Relaxed structures: K8Na3Tl13

One point defect at a time was put into K8Na3Tl13: K vacancy (16-fold site); Tl vacancy (next to 5 K, 1 Na and 6 Tl); K interstitial. The perfect cell has 24 atoms. Its lattice was held, and the atoms relaxed.

K8Na3Tl13 (R-3m), relaxed in PBEsol:
{"group": "R-3m", "cell": {"a": 11.06, "c": 23.265}, "sites": [["K", "6c", 0, 0, 0.241], ["K", "18h", 0.0684, 0.5342, 0.0815], ["Na", "9d", 0, 0.5, 0.5], ["Tl", "3a", 0, 0, 0], ["Tl", "18h", 0.0026, 0.5013, 0.3572], ["Tl", "18h", 0.1078, 0.2155, 0.1058]]}

A neutral K vacancy (16-fold site) in K8Na3Tl13 (R-3m), 24-atom cell, relaxed in r2SCAN:
23
Lattice="5.5645 3.2127 7.7907 -5.5645 3.2127 7.7907 0 -6.4254 7.7907" pbc="T T T"
K 0.019 -0.011 5.616
Tl -2.722 1.572 7.185
Tl -0.002 -3.227 7.252
Tl 2.794 1.616 7.252
K -2.13 -1.291 9.688
K 0.053 2.49 9.688
Tl 0.024 -4.342 10.256
Tl 3.772 2.15 10.256
Tl -3.742 2.16 10.251
Na 2.782 -4.805 11.672
Na 5.552 -0.007 11.672
Tl -3.744 -2.17 13.069
Tl 3.774 -2.179 13.119
Tl 0.007 4.328 13.069
K 0.019 -2.55 13.623
K 2.218 1.259 13.623
K -2.328 1.344 14.066
Tl -2.775 -1.664 16.123
Tl 0.054 3.236 16.123
Tl 2.727 -1.575 16.153
K -0.207 0.12 17.719
Na 2.759 -1.593 19.422
Tl 0.014 -0.008 23.346

A neutral K vacancy (16-fold site) in K8Na3Tl13 (R-3m), 24-atom cell, relaxed in PBEsol:
23
Lattice="5.5301 3.1928 7.7551 -5.5301 3.1928 7.7551 0 -6.3857 7.7551" pbc="T T T"
K 0.012 -0.007 5.609
Tl 0.004 -3.207 7.222
Tl -2.713 1.566 7.156
Tl 2.779 1.6 7.222
K -2.111 -1.28 9.654
K 0.053 2.468 9.654
Tl 0.022 -4.328 10.21
Tl 3.759 2.145 10.21
Tl -3.73 2.154 10.203
Na 2.762 -4.777 11.625
Na 5.518 -0.003 11.625
Tl -3.731 -2.16 13.011
Tl 0.005 4.311 13.011
Tl 3.762 -2.172 13.063
K 0.018 -2.523 13.554
K 2.194 1.246 13.554
K -2.291 1.323 13.961
Tl -2.763 -1.65 16.05
Tl 0.047 3.218 16.05
Tl 2.716 -1.568 16.077
K -0.203 0.117 17.623
Na 2.742 -1.583 19.335
Tl 0.013 -0.007 23.24

A neutral Tl vacancy (next to 5 K, 1 Na and 6 Tl) in K8Na3Tl13 (R-3m), 24-atom cell, relaxed in r2SCAN:
23
Lattice="5.5645 3.2127 7.7907 -5.5645 3.2127 7.7907 0 -6.4254 7.7907" pbc="T T T"
Na -2.718 1.569 3.964
K 0 0 5.631
Tl 0.033 -3.157 7.251
Tl -2.824 1.631 7.252
Tl 2.751 1.55 7.251
K 2.229 -1.287 9.712
K -2.146 -1.164 9.725
K -0.065 2.44 9.725
Tl -0.001 -4.321 10.204
Tl -3.828 2.21 10.238
Tl 3.742 2.162 10.204
Na -5.552 -0.018 11.703
Na -2.76 4.817 11.703
Tl -3.766 -2.19 13.131
Tl 0.014 4.357 13.131
Tl 3.704 -2.139 13.239
K -0.043 -2.563 13.588
K -2.168 1.252 13.646
K 2.198 1.319 13.588
Tl 5.453 -3.148 15.592
Tl -2.729 -1.618 16.132
Tl 0.037 3.172 16.132
K 0.116 -0.067 17.691

A neutral Tl vacancy (next to 5 K, 1 Na and 6 Tl) in K8Na3Tl13 (R-3m), 24-atom cell, relaxed in PBEsol:
23
Lattice="5.5301 3.1928 7.7551 -5.5301 3.1928 7.7551 0 -6.3857 7.7551" pbc="T T T"
Na -2.709 1.564 3.927
K 0 0 5.634
Tl 0.014 -3.152 7.224
Tl -2.803 1.618 7.221
Tl 2.737 1.564 7.224
K 2.201 -1.271 9.682
K -2.119 -1.159 9.696
K -0.056 2.415 9.696
Tl -0.003 -4.319 10.163
Tl -3.804 2.196 10.196
Tl 3.739 2.163 10.163
Tl -3.753 -2.186 13.072
Tl 0.016 4.343 13.072
Tl 3.683 -2.126 13.186
K -0.041 -2.525 13.515
K 2.166 1.298 13.515
K -2.146 1.239 13.572
Tl 5.441 -3.142 15.515
Tl -2.725 -1.616 16.059
Tl 0.036 3.168 16.059
K 0.116 -0.067 17.566
Na -2.739 -1.588 19.398
Na 0.006 3.166 19.398

A neutral K interstitial in K8Na3Tl13 (R-3m), 24-atom cell, relaxed in r2SCAN:
25
Lattice="5.5645 3.2127 7.7907 -5.5645 3.2127 7.7907 0 -6.4254 7.7907" pbc="T T T"
K 0.019 0.035 5.591
Tl -2.728 1.708 7.203
Tl 0.063 -3.133 7.271
Tl 2.805 1.609 7.316
Tl 0.041 -6.384 7.874
K -2.527 -1.312 8.748
K 2.352 -1.259 9.694
K 0.03 2.569 9.88
Tl 0.072 -4.294 10.295
Tl -3.625 2.16 10.271
Tl 3.811 2.201 10.299
K -1.063 -1.195 11.552
Na -2.745 -4.761 11.724
Na 2.795 -4.762 11.747
Na -5.47 0.031 11.696
Tl -3.841 -2.152 13.185
Tl 3.76 -2.104 13.188
Tl 0.012 4.386 13.165
K 2.133 1.236 13.33
K -2.252 1.464 13.873
K 0.2 -2.721 14.257
Tl 2.83 -1.572 16.239
Tl -2.689 -1.527 16.159
Tl -0.039 3.247 16.162
K 0.039 0.031 17.851

A neutral K interstitial in K8Na3Tl13 (R-3m), 24-atom cell, relaxed in PBEsol:
25
Lattice="5.5301 3.1928 7.7551 -5.5301 3.1928 7.7551 0 -6.3857 7.7551" pbc="T T T"
K 0.007 0.028 5.579
Tl 0.061 -3.129 7.223
Tl -2.722 1.692 7.172
Tl 2.796 1.601 7.281
Tl 0.04 -6.344 7.835
K -2.493 -1.312 8.714
K 2.33 -1.245 9.655
K 0.027 2.537 9.852
Tl 0.065 -4.257 10.244
Tl -3.619 2.155 10.226
Tl 3.798 2.198 10.252
K -1.036 -1.127 11.539
Na -5.437 0.024 11.636
Na -2.721 -4.719 11.663
Na 2.773 -4.737 11.691
Tl -3.816 -2.148 13.118
Tl 3.747 -2.106 13.118
Tl 0.015 4.367 13.099
K 2.106 1.214 13.252
K -2.241 1.467 13.826
K 0.196 -2.721 14.205
Tl -2.684 -1.524 16.086
Tl -0.027 3.232 16.087
Tl 2.817 -1.569 16.154
K 0.039 0.024 17.743
